Relaxed structures: amorphous SiO2/HfO2 with an oxide layer of 75% Bi and 25% Sn

Each slab has the added oxide between SiO2 below and HfO2 above. Learned potentials melted, quenched and relaxed it. DFT then relaxed only its middle, for up to 12 steps.

A slab (Bi6Hf24O109Si24Sn2), relaxed in r2SCAN:
165
Lattice="10.5 0 0 0 10.5 0 0 0 29" pbc="T T F"
O 7.251 0.693 5.026
O 4.544 0.043 5.109
O 0.292 7.362 5.057
O 9.718 9.804 5.142
O 1.915 9.595 5.181
O 3.735 7.748 5.251
O 5.562 2.706 5.499
O 0.119 4.393 5.474
Si 0.486 8.895 5.626
Si 3.477 9.357 5.632
Si 5.759 1.071 5.663
Si 8.717 0.44 5.758
O 9.642 1.796 5.756
O 4.323 5.068 5.756
Si 0.344 5.976 5.953
Si 3.5 6.407 6.213
Si 5.507 4.121 6.371
O 1.92 6.02 6.431
Si 10.071 3.192 6.468
O 6.832 5.11 6.503
O 9.479 6.137 6.883
O 8.721 3.647 7.233
O 8.28 10.356 7.229
O 5.866 0.78 7.259
O 0.529 8.757 7.26
O 3.595 9.379 7.26
Si 8.234 5.179 7.37
O 4.152 6.838 7.64
O 6.113 8.684 7.645
O 0.654 3.058 7.685
O 5.189 3.599 7.879
Si 6.819 10.139 7.912
Si 4.563 8.34 8.064
O 0.574 0.648 8.256
Si 0.458 9.596 8.632
Si 0.554 2.094 8.941
O 8.032 5.593 8.886
Si 4.926 3.835 9.475
O 9.562 9.396 9.502
O 6.867 10.081 9.512
O 9.646 2.381 9.657
O 3.421 4.427 9.713
O 4.539 8.638 9.66
O 1.599 9.149 9.697
O 1.753 2.42 9.976
O 6.764 7.567 10.031
Si 7.16 6.045 10.143
O 5.931 4.931 10.203
O 5.004 2.444 10.336
O 0.755 4.876 10.252
Si 2.077 3.943 10.457
Si 5.95 8.994 10.505
O 7.408 1.882 10.784
Si 8.979 2.016 11.063
Si 9.302 9.578 11.102
Si 5.911 1.404 11.255
Si 1.531 8.929 11.3
O 5.406 10.386 11.347
O 8.127 5.864 11.475
O 9.607 0.614 11.571
O 2.392 7.677 11.772
O 10.469 8.63 11.768
O 7.875 9.199 11.775
Bi 10.104 5.167 11.973
O 9.228 3.233 12.133
O 2.263 3.961 12.089
O 5.649 8.014 12.141
O 1.936 10.307 12.07
O 5.958 1.875 12.83
Bi 6.591 3.806 12.956
O 3.28 1.783 13.189
Bi 3.901 7.492 13.229
Si 2.675 0.301 13.406
Si 3.073 3.378 13.372
O 4.474 4.199 13.545
Bi 7.366 7.997 13.488
O 3.796 9.648 13.747
O 2.186 3.701 14.687
O 1.765 0.443 14.754
O 5.575 7.865 14.809
O 7.254 3.577 14.92
O 7.52 9.602 15.309
O 9.976 5.387 15.511
O 10.086 9.26 15.692
Bi 5.034 9.678 15.741
Bi 4.82 4.698 16.068
Hf 1.154 4.509 16.174
O 3.06 8.67 16.225
Sn 1.399 9.73 16.238
Hf 8.407 4.376 16.282
O 2.91 5.839 16.327
O 10.15 3.003 16.371
O 6.775 5.754 16.404
Si 8.67 9.513 16.419
O 8.401 8.24 17.472
O 8.761 0.233 17.561
O 5.076 8.355 17.698
O 1.342 0.582 17.807
O 1.694 3.294 17.818
O 4.549 3.318 17.785
O 4.463 0.495 17.923
O 8.165 3.1 17.911
O 0.972 5.772 17.901
Hf 3.183 7.243 17.895
O 1.17 8.36 17.882
Sn 9.944 2.002 18.092
O 8.511 5.733 18.123
O 4.838 5.918 18.061
Hf 6.643 6.964 18.12
Hf 3.151 1.984 18.415
Hf 10.042 7.116 18.435
O 3.128 8.722 19.45
Hf 4.953 9.8 19.417
Hf 1.383 4.573 19.544
O 6.745 8.603 19.485
Hf 1.342 9.769 19.539
Hf 8.245 9.935 19.54
O 10.122 3.442 19.563
Hf 8.161 4.313 19.606
Hf 4.829 4.463 19.562
O 9.979 8.711 19.719
O 10.04 0.773 19.825
O 2.954 5.995 19.802
O 3.106 3.358 19.94
O 6.445 3.423 19.904
O 6.616 5.946 19.898
O 6.603 0.567 19.969
O 2.914 0.706 20.005
O 10.198 6.001 20.065
O 1.314 4.827 21.627
O 4.814 4.825 21.625
O 8.311 4.827 21.628
O 1.315 10.078 21.624
O 4.812 10.074 21.626
O 8.311 10.077 21.623
O 1.314 2.104 21.82
O 4.813 2.101 21.821
O 8.312 2.103 21.819
O 4.813 7.349 21.82
O 1.312 7.352 21.819
O 8.312 7.352 21.82
Hf 3.062 0.987 22.111
Hf 6.562 0.987 22.11
Hf 10.063 0.989 22.107
Hf 3.061 6.236 22.109
Hf 6.562 6.236 22.111
Hf 10.062 6.238 22.111
Hf 1.314 3.572 23.211
Hf 4.814 3.571 23.209
Hf 8.313 3.572 23.211
Hf 1.314 8.822 23.207
Hf 4.813 8.82 23.209
Hf 8.313 8.822 23.207
O 3.063 2.422 23.638
O 6.563 2.422 23.637
O 10.063 2.424 23.635
O 3.063 4.863 23.582
O 6.56 4.863 23.583
O 10.062 4.866 23.584
O 3.062 7.672 23.634
O 6.563 7.672 23.636
O 10.063 7.675 23.635
O 3.062 10.113 23.583
O 6.563 10.113 23.582
O 10.062 10.115 23.577

A slab (Bi6Hf24O109Si24Sn2), relaxed in r2SCAN:
165
Lattice="10.5 0 0 0 10.5 0 0 0 29" pbc="T T F"
O 6.674 5.241 5.053
O 9.338 4.465 5.194
O 5.724 2.921 5.298
O 8.583 6.984 5.283
O 5.652 0.36 5.427
O 3.814 4.537 5.509
O 0.122 8.522 5.525
O 7.84 9.416 5.521
O 0.932 2.723 5.57
Si 8.158 5.497 5.683
O 5.369 8.294 5.673
O 1.144 0.239 5.768
Si 5.435 4.437 5.752
O 3.397 1.702 5.861
O 3.029 6.829 5.89
Si 9.041 8.372 5.939
Si 5.002 1.686 6.044
Si 0.051 3.935 6.148
Si 6.322 9.556 6.087
Si 1.845 1.586 6.27
O 1.177 5.092 6.37
O 2.973 9.179 6.415
Si 1.333 9.261 6.372
Si 2.759 5.348 6.471
Si 4.019 7.942 6.505
O 5.596 4.886 7.314
O 8.157 5.403 7.311
O 9.838 3.473 7.543
O 5.412 1.902 7.589
O 8.956 8.503 7.561
O 6.14 9.698 7.705
O 1.737 1.59 7.89
O 4.577 7.365 7.942
O 0.969 8.95 7.928
O 3.217 5.222 8.054
Si 8.679 4.283 8.361
Si 4.744 5.787 8.367
Si 5.662 0.54 8.546
O 9.903 0.354 8.623
Si 9.995 9.21 8.574
O 7.448 3.324 8.819
Si 0.734 1.197 9.106
O 4.298 0.221 9.354
O 6.847 0.904 9.586
O 9.358 4.997 9.623
O 5.456 5.71 9.781
O 0.142 2.403 10.03
O 9.806 8.541 10.019
O 1.713 0.374 10.082
Si 7.048 2.437 10.103
Si 3.241 0.263 10.58
O 7.577 7.191 10.569
O 5.645 2.863 10.748
Bi 0.559 5.198 10.819
Si 6.292 6.322 11.052
O 8.216 2.525 11.211
Si 8.992 7.727 11.171
O 3.304 9.387 11.391
Si 9.813 2.342 11.454
O 3.572 1.532 11.576
O 3.515 4.178 11.751
O 9.895 6.565 11.808
O 5.25 7.349 11.803
Si 4.497 2.882 11.881
O 6.508 5.177 12.143
O 10.365 3.684 12.229
O 2.413 6.95 12.18
O 10.018 1.012 12.276
O 8.587 8.748 12.401
Si 2.447 8.55 12.514
O 1.009 9.176 12.732
Bi 4.108 5.879 12.948
Bi 6.4 9.053 13.26
O 5.049 2.83 13.411
Sn 9.871 9.953 13.554
O 3.469 8.707 13.828
Bi 8.052 4.169 13.867
Bi 2.013 2.032 14.038
O 6.675 7.263 14.423
O 7.893 10.286 14.353
O 3.613 0.835 14.577
O 9.201 5.821 14.647
O 0.539 0.689 14.747
O 6.209 4.696 15.021
Si 3.738 9.786 15.042
O 10.063 8.918 15.299
O 5.356 9.667 15.316
Hf 5.018 3.081 15.465
O 2.998 3.22 15.534
O 8.872 3.241 15.619
Si 6.011 6.261 15.578
Sn 8.827 7.386 15.786
O 4.44 6.34 15.886
Bi 0.273 4.756 16.077
O 6.437 1.934 16.223
O 2.699 9.464 16.226
Hf 7.054 10.492 16.29
Hf 0.361 0.083 16.733
O 7.686 8.655 16.706
O 7.086 6.38 16.786
O 10.255 6.76 17.035
O 8.934 0.723 17.053
O 1.187 1.795 17.066
O 4.557 4.082 17.428
Hf 8.472 2.602 17.685
O 9.611 4.267 17.705
O 3.874 0.876 17.789
Hf 3.528 6.025 17.819
O 1.808 4.68 17.867
Hf 2.828 2.663 17.998
O 4.716 7.833 18.012
Hf 3.087 9.161 18.206
O 6.467 10.119 18.228
O 0.972 9.54 18.324
O 2.151 7.344 18.457
Hf 6.831 7.779 18.464
O 6.736 2.607 18.765
Hf 0.034 7.615 18.98
O 8.735 8.378 19.069
Hf 5.3 0.88 19.255
Hf 5.707 4.304 19.34
O 6.79 5.948 19.26
Hf 0.337 4.031 19.362
O 9.372 2.645 19.491
O 1.739 2.671 19.563
O 4.096 5.598 19.617
O 4.308 2.623 19.7
O 10.006 5.916 19.761
O 4.094 9.78 19.783
O 5.422 0.743 21.37
O 0.173 0.751 21.375
O 5.416 4.246 21.365
O 0.167 4.26 21.371
O 5.423 7.741 21.373
O 0.175 7.765 21.382
O 2.892 0.749 21.567
O 8.142 0.75 21.57
O 2.886 4.249 21.558
O 8.139 4.255 21.565
O 2.893 7.752 21.57
O 8.145 7.754 21.577
Hf 4.003 2.5 21.847
Hf 4.006 5.998 21.848
Hf 9.252 2.505 21.851
Hf 9.257 6.004 21.861
Hf 4.008 9.5 21.853
Hf 9.261 9.504 21.865
Hf 6.668 0.748 22.958
Hf 1.419 0.753 22.959
Hf 6.664 4.248 22.953
Hf 1.419 4.253 22.955
Hf 6.67 7.747 22.961
Hf 1.424 7.754 22.965
O 0.118 2.512 23.325
O 5.367 2.499 23.324
O 0.126 6.008 23.335
O 5.371 5.992 23.327
O 0.124 9.512 23.346
O 5.373 9.496 23.331
O 2.562 2.504 23.377
O 7.809 2.501 23.376
O 2.568 5.999 23.376
O 7.814 5.997 23.386
O 2.568 9.505 23.382
O 7.814 9.501 23.388

A slab (Bi6Hf24O109Si24Sn2), relaxed in r2SCAN:
165
Lattice="10.5 0 0 0 10.5 0 0 0 30" pbc="T T F"
O 9.456 5.36 5.444
O 4.896 7.964 5.44
O 6.75 5.894 5.466
O 4.37 0.25 5.741
O 0.571 7.324 5.741
O 1.628 4.806 5.827
O 2.514 9.02 5.842
O 4.18 5.397 5.898
Si 5.356 6.507 6.059
O 6.089 2.103 6.207
O 3.513 2.834 6.186
Si 0.357 5.767 6.18
Si 4.083 9.208 6.165
O 0.042 10.028 6.195
Si 8.049 5.33 6.271
Si 1.043 8.726 6.401
Si 3.06 4.377 6.499
Si 4.574 1.642 6.559
O 7.927 3.803 6.78
O 8.487 1.21 6.976
Si 7.349 2.369 7.188
Si 9.803 0.37 7.399
O 8.207 6.273 7.592
O 5.62 6.753 7.642
O 4.476 9.098 7.745
O 0.142 5.611 7.801
O 1.114 8.47 7.993
O 0.369 1.413 8.103
O 2.906 4.525 8.123
O 4.504 1.344 8.163
O 9.441 9.755 8.527
Si 4.758 7.742 8.579
O 6.78 2.412 8.724
Si 9.351 6.058 8.706
O 3.315 7.041 8.746
Si 5.19 2.711 9.056
O 5.027 4.413 9.118
Si 3.617 5.379 9.243
Si 0.017 8.71 9.151
O 9.669 7.395 9.529
Si 0.67 1.671 9.714
O 9.044 4.934 9.825
O 0.593 3.272 9.94
O 5.454 7.909 10.007
O 2.161 1.171 10.249
O 9.876 1.081 10.539
O 4.53 2.431 10.463
O 0.778 9.15 10.499
O 2.953 5.335 10.719
Si 10.041 4.124 10.82
O 3.358 9.109 11.093
Si 3.356 1.704 11.289
Si 4.792 8.425 11.404
O 7.342 1.182 11.717
O 0.435 5.159 11.699
Si 1.848 8.884 11.688
Si 8.964 1.556 11.822
O 9.118 3.2 11.788
Si 1.954 5.71 11.949
O 5.985 9.397 11.954
O 1.716 7.316 12.159
O 4.473 0.903 12.268
O 2.539 2.655 12.273
Si 6.055 0.453 12.428
O 4.566 7.255 12.482
O 1.601 9.863 12.937
O 9.616 0.927 13.138
O 2.457 5.144 13.394
Bi 6.196 7.121 13.861
O 6.395 0.485 14.012
Bi 3.147 3.118 14.221
Hf 0.605 0.344 14.377
Bi 9.775 6.633 14.406
O 1.494 2.052 14.779
O 10.26 8.806 14.887
O 5.403 8.739 15.009
O 5.214 5.759 15.081
Bi 3.172 6.451 15.229
Si 5.695 10.308 15.335
O 8.005 7.457 15.398
O 9.426 0.553 15.787
O 4.474 0.711 15.802
O 9.289 5.083 15.913
O 0.768 6.65 15.86
Sn 8.554 9.262 15.97
O 2.392 4.606 16.076
O 1.71 10.148 16.162
O 7.028 3.078 16.304
O 6.954 10.38 16.46
Sn 8.375 1.829 16.847
Hf 1.064 8.47 16.87
Hf 0.59 4.72 17.046
Bi 7.393 5.048 16.962
O 10.102 2.834 17.19
O 2.801 7.508 17.298
Bi 3.136 1.1 17.455
O 9.58 8.679 17.536
O 0.471 6.201 18.51
O 3.932 9.945 18.517
O 8.496 4.37 18.626
O 8.525 1.26 18.779
O 1.228 3.853 18.777
O 7.87 7.068 18.984
O 1.191 8.764 18.966
O 1.183 1.066 19.115
O 4.666 1.919 19.119
O 5.135 7.412 19.099
Hf 3.218 7.972 19.242
Hf 10.261 2.527 19.278
Hf 9.814 7.659 19.336
Si 6.547 7.656 19.796
O 6.687 9.27 20.098
Hf 4.601 0.206 20.352
Hf 1.25 5.145 20.443
Hf 8.125 0.233 20.537
Hf 8.098 5.029 20.533
O 9.678 9.314 20.475
Hf 1.095 10.235 20.529
O 6.428 4.033 20.55
O 3.001 4.215 20.632
O 2.473 6.763 20.642
Hf 4.608 3.211 20.689
O 9.944 3.945 20.713
O 2.997 9.406 20.755
O 6.388 1.228 21.03
O 9.924 1.257 21.002
O 9.903 6.502 20.971
O 3.248 1.489 21.103
O 6.714 6.682 21.067
O 1.206 0.074 22.649
O 1.207 5.324 22.649
O 4.716 0.074 22.65
O 8.207 0.072 22.653
O 4.713 5.325 22.651
O 8.207 5.322 22.653
O 1.206 2.598 22.842
O 4.709 2.599 22.843
O 8.206 2.597 22.849
O 1.208 7.849 22.841
O 4.711 7.849 22.845
O 8.209 7.848 22.847
Hf 2.958 1.485 23.133
Hf 6.457 1.482 23.138
Hf 9.956 1.482 23.136
Hf 2.959 6.735 23.133
Hf 6.46 6.732 23.137
Hf 9.957 6.733 23.135
Hf 1.208 4.069 24.231
Hf 4.708 4.069 24.233
Hf 8.207 4.068 24.236
Hf 1.21 9.319 24.231
Hf 4.712 9.319 24.234
Hf 8.21 9.318 24.236
O 2.959 0.111 24.602
O 6.459 0.109 24.612
O 9.958 0.111 24.608
O 2.957 5.361 24.603
O 6.457 5.359 24.61
O 9.956 5.361 24.607
O 2.956 2.921 24.657
O 6.455 2.918 24.663
O 9.958 2.92 24.66
O 2.959 8.171 24.658
O 6.46 8.168 24.662
O 9.961 8.17 24.659

A slab (Bi6Hf24O109Si24Sn2), relaxed in r2SCAN:
165
Lattice="10.5 0 0 0 10.5 0 0 0 30" pbc="T T F"
O 3.771 7.743 5.433
O 9.585 5.311 5.537
O 9.933 0.17 5.711
O 9.465 2.635 5.66
O 1.26 6.575 5.71
O 5.697 9.625 5.714
O 1.648 9.165 5.811
O 7.476 1.032 6.074
Si 2.315 7.725 6.129
O 9.752 8.157 6.09
O 6.062 6.858 6.204
Si 5.131 8.196 6.22
Si 10.224 6.617 6.275
Si 9.016 1.282 6.428
O 4.958 1.707 6.41
Si 0.182 9.459 6.427
Si 6.038 0.501 6.537
Si 9.757 3.975 6.465
O 5.662 4.224 6.779
O 0.708 3.971 7.182
Si 4.71 3.021 7.348
O 3.136 3.356 7.376
Si 5.891 5.716 7.378
O 8.655 4.036 7.653
O 2.402 7.455 7.74
O 9.818 6.382 7.846
O 4.741 8.423 7.791
O 9.345 1.273 8.048
O 0.458 9.829 8.003
O 6.136 0.165 8.096
Si 1.774 3.389 8.247
O 4.539 5.926 8.27
O 7.151 5.95 8.367
Si 8.667 5.42 8.487
Si 3.788 7.325 8.546
O 1.317 1.88 8.678
Si 0.189 0.711 8.837
O 5.104 2.772 8.893
O 1.807 4.292 9.592
Si 6.531 10.423 9.638
O 7.805 9.441 9.676
O 8.96 5.054 10.028
O 3.632 7.71 10.107
O 6.805 1.39 10.308
O 0.121 0.408 10.412
Si 5.795 2.667 10.352
O 5.27 9.752 10.434
O 6.553 4.077 10.654
Bi 8.895 8.232 10.925
Si 7.711 5.134 11.095
Si 1.367 4.191 11.172
O 7.451 6.727 11.159
Si 4.472 8.59 11.189
O 0.309 2.942 11.329
O 4.681 2.322 11.473
Si 0.616 1.378 11.658
O 0.787 5.578 11.743
O 2.217 1.28 11.927
O 2.673 3.84 12.071
O 5.357 7.641 12.2
Si 3.349 2.392 12.385
O 3.564 9.113 12.492
O 8.143 4.642 12.579
O 8.32 9.341 12.575
O 10.252 0.798 12.872
Bi 1.12 6.687 13.492
Si 4.536 8.2 13.508
Si 9.043 10.411 13.547
O 3.673 2.223 13.947
Si 8.385 5.402 13.965
O 9.552 6.49 13.976
O 7.897 0.959 14.088
O 3.637 7.05 14.205
O 7.019 6.084 14.642
O 5.459 8.911 14.609
O 9.725 9.611 14.79
O 1.74 5.245 14.917
O 8.618 4.21 15.082
Sn 8.226 2.073 15.668
O 10.271 2.164 15.659
Bi 7.037 8.012 15.693
O 6.455 2.901 15.896
Sn 3.389 6.053 15.899
Bi 4.174 2.282 15.964
O 4.538 4.462 16.044
Bi 0.339 0.181 16.338
Hf 6.823 4.838 16.492
Bi 10.398 4.266 16.586
O 5.592 6.775 16.776
O 2.196 1.577 16.897
O 2.173 7.155 16.947
O 8.508 6.188 17.012
O 8.639 0.655 17.105
O 8.545 3.399 17.463
O 6.516 5.019 18.446
O 3.44 3.299 18.639
O 0.311 5.721 18.634
O 0.285 0.59 18.716
O 0.322 3.063 18.668
O 7.251 7.995 18.726
O 0.163 8.298 18.69
Hf 9.065 1.762 18.817
O 3.682 5.843 18.753
Hf 9.102 6.897 18.773
O 3.84 8.356 18.791
Hf 2.133 1.793 18.909
Hf 1.996 7.017 18.946
O 4.18 0.897 18.993
O 6.877 2.12 19.026
Hf 5.4 6.835 18.986
Si 5.525 1.516 19.687
O 8.784 0.107 20.088
O 8.751 5.387 20.103
Hf 7.112 4.135 20.167
Hf 0.22 4.349 20.249
Hf 3.611 4.403 20.243
Hf 0.26 9.617 20.202
O 2.089 0.184 20.285
Hf 7.345 9.233 20.336
Hf 3.813 9.609 20.273
O 5.818 0.139 20.508
O 1.904 5.516 20.501
O 8.953 2.912 20.628
O 5.492 5.394 20.573
O 5.269 2.784 20.709
O 1.902 2.95 20.729
O 5.505 8.117 20.721
O 9.026 8.101 20.728
O 1.959 8.24 20.672
O 0.201 4.039 22.372
O 3.707 4.038 22.366
O 7.205 4.039 22.369
O 0.206 9.29 22.382
O 3.708 9.29 22.382
O 7.209 9.293 22.383
O 0.205 1.512 22.569
O 3.706 1.511 22.568
O 7.206 1.511 22.576
O 0.207 6.764 22.57
O 3.707 6.764 22.565
O 7.206 6.766 22.57
Hf 1.956 2.628 22.852
Hf 5.456 2.627 22.854
Hf 8.955 2.63 22.858
Hf 1.957 7.881 22.863
Hf 5.456 7.882 22.862
Hf 8.957 7.882 22.864
Hf 0.206 0.046 23.965
Hf 3.705 0.045 23.965
Hf 7.206 0.043 23.968
Hf 0.206 5.292 23.956
Hf 3.706 5.291 23.95
Hf 7.204 5.291 23.954
O 1.957 3.999 24.321
O 5.455 3.997 24.323
O 8.952 3.999 24.329
O 5.457 9.249 24.338
O 1.956 9.252 24.336
O 8.959 9.251 24.339
O 1.956 1.195 24.386
O 5.452 1.192 24.39
O 8.957 1.194 24.39
O 1.958 6.44 24.383
O 5.454 6.438 24.383
O 8.956 6.439 24.384

A slab (Bi6Hf24O109Si24Sn2), relaxed in r2SCAN:
165
Lattice="10.5 0 0 0 10.5 0 0 0 29" pbc="T T F"
O 7.008 1.477 5.071
O 7.602 4.289 5.104
O 7.91 9.407 5.156
O 3.692 1.853 5.271
O 8.846 6.849 5.329
O 3.615 4.779 5.371
O 2.352 7.379 5.447
O 5.194 10.15 5.475
O 0.074 8.82 5.679
Si 6.789 10.482 5.715
Si 7.038 2.917 5.841
O 2.514 9.981 5.773
Si 9.007 8.393 5.882
Si 3.836 0.393 6.025
Si 3.943 3.288 6.026
Si 7.943 5.652 5.976
Si 2.973 6.073 6.194
Si 1.629 8.667 6.167
O 6.534 6.389 6.288
O 5.534 3.272 6.381
O 1.665 5.462 6.945
O 8.116 2.613 7.007
O 4.109 6.675 7.2
O 2.869 3.189 7.255
O 8.678 5.124 7.34
O 6.96 10.434 7.336
O 8.649 8.45 7.48
O 3.984 0.674 7.63
O 0.127 3.354 7.559
Si 5.672 6.67 7.62
Si 1.584 4.051 7.723
O 1.655 8.47 7.793
Si 9.042 3.619 7.854
O 6.181 8.06 8.315
Si 7.398 9.168 8.256
O 5.913 5.393 8.588
Si 3.808 0.4 9.199
O 1.847 4.373 9.271
O 8.79 3.621 9.448
Si 1.698 8.749 9.374
O 7.918 9.76 9.649
O 2.395 10.195 9.559
O 5.062 10.015 9.756
O 3.785 1.817 9.921
O 2.591 7.652 10.14
O 0.238 8.721 10.086
Si 5.705 5.227 10.213
O 5.299 3.739 10.651
O 8.51 1.525 10.84
O 0.401 2.738 10.774
Si 9.272 2.939 10.839
Si 1.448 4.018 10.781
O 4.574 6.238 10.797
O 7.09 5.581 10.97
Si 8.043 0.04 11.062
O 6.558 8.081 11.107
Si 5.588 9.372 11.147
Si 4.124 2.753 11.179
Si 3.585 7.362 11.371
O 0.783 5.287 11.468
O 8.98 7.243 11.515
Si 10.04 8.477 11.522
O 2.78 3.557 11.567
Si 7.394 6.913 11.83
O 6.593 10.468 11.829
O 4.275 8.782 11.868
O 9.186 9.798 11.947
O 8.977 3.616 12.265
O 4.552 1.859 12.455
O 2.877 6.892 12.729
O 0.611 8.234 12.691
Bi 9.973 5.329 13.131
O 7.12 6.713 13.398
Si 1.788 7.647 13.662
Bi 0.336 1.777 13.754
O 0.782 3.812 14.134
Sn 4.892 2.536 14.264
O 3.86 4.142 14.308
O 6.804 2.362 14.413
O 2.357 8.864 14.525
O 1.157 6.483 14.583
O 1.909 1.233 15.041
O 8.735 5.014 15.249
O 9.375 1.914 15.265
Bi 6.723 9.899 15.299
Sn 7.321 6.423 15.426
Bi 2.224 4.726 15.477
O 7.992 8.242 15.598
O 4.602 1.134 15.679
Hf 7.913 3.26 15.781
O 6.178 4.807 15.841
O 4.969 8.803 15.77
Hf 3.01 10.237 15.767
O 1.563 10.055 17.184
O 6.645 2.808 17.379
O 6.497 6.777 17.428
O 6.493 10.221 17.432
Bi 0.04 1.379 17.457
O 1.328 3.467 17.464
O 1.279 6.327 17.547
Bi 10.408 8.268 17.517
O 4.076 3.188 17.63
O 9.103 3.366 17.586
O 4 6.589 17.625
O 9.129 10.164 17.581
Hf 5.26 4.927 17.75
O 9.104 6.379 17.661
O 3.948 10.176 17.719
Hf 5.202 1.404 17.942
Hf 5.173 8.356 17.862
Hf 10.482 4.884 18.171
Hf 2.601 3.171 19.139
Hf 2.565 6.594 19.145
Hf 7.873 10.146 19.131
O 1.485 1.38 19.201
Hf 7.83 3.043 19.187
O 6.666 4.844 19.154
Hf 7.801 6.676 19.151
O 1.393 8.379 19.205
Hf 2.493 10.105 19.169
O 6.628 8.437 19.296
O 6.614 1.341 19.413
O 9.148 8.34 19.537
O 3.958 1.436 19.589
O 9.16 1.432 19.564
O 1.39 4.858 19.627
O 3.944 4.894 19.556
O 3.914 8.363 19.557
O 9.138 4.841 19.702
O 2.784 3.133 21.265
O 8.033 3.123 21.266
O 2.783 6.642 21.268
O 8.033 6.626 21.269
O 2.784 10.139 21.272
O 8.033 10.122 21.271
O 0.062 3.13 21.467
O 5.312 3.13 21.461
O 0.061 6.635 21.468
O 5.312 6.634 21.463
O 0.063 10.133 21.467
O 5.313 10.131 21.464
Hf 4.201 4.882 21.747
Hf 4.197 1.381 21.75
Hf 9.448 1.38 21.753
Hf 9.45 4.879 21.752
Hf 4.196 8.383 21.754
Hf 9.447 8.382 21.756
Hf 1.538 3.133 22.853
Hf 6.785 3.125 22.851
Hf 1.535 6.636 22.855
Hf 6.784 6.626 22.854
Hf 1.533 10.135 22.858
Hf 6.782 10.126 22.855
O 2.831 1.389 23.227
O 8.078 1.374 23.224
O 2.834 4.886 23.219
O 8.082 4.87 23.224
O 2.829 8.387 23.229
O 8.078 8.371 23.23
O 0.388 1.385 23.283
O 5.636 1.379 23.278
O 0.393 4.885 23.278
O 5.64 4.879 23.275
O 0.386 8.387 23.284
O 5.635 8.379 23.282
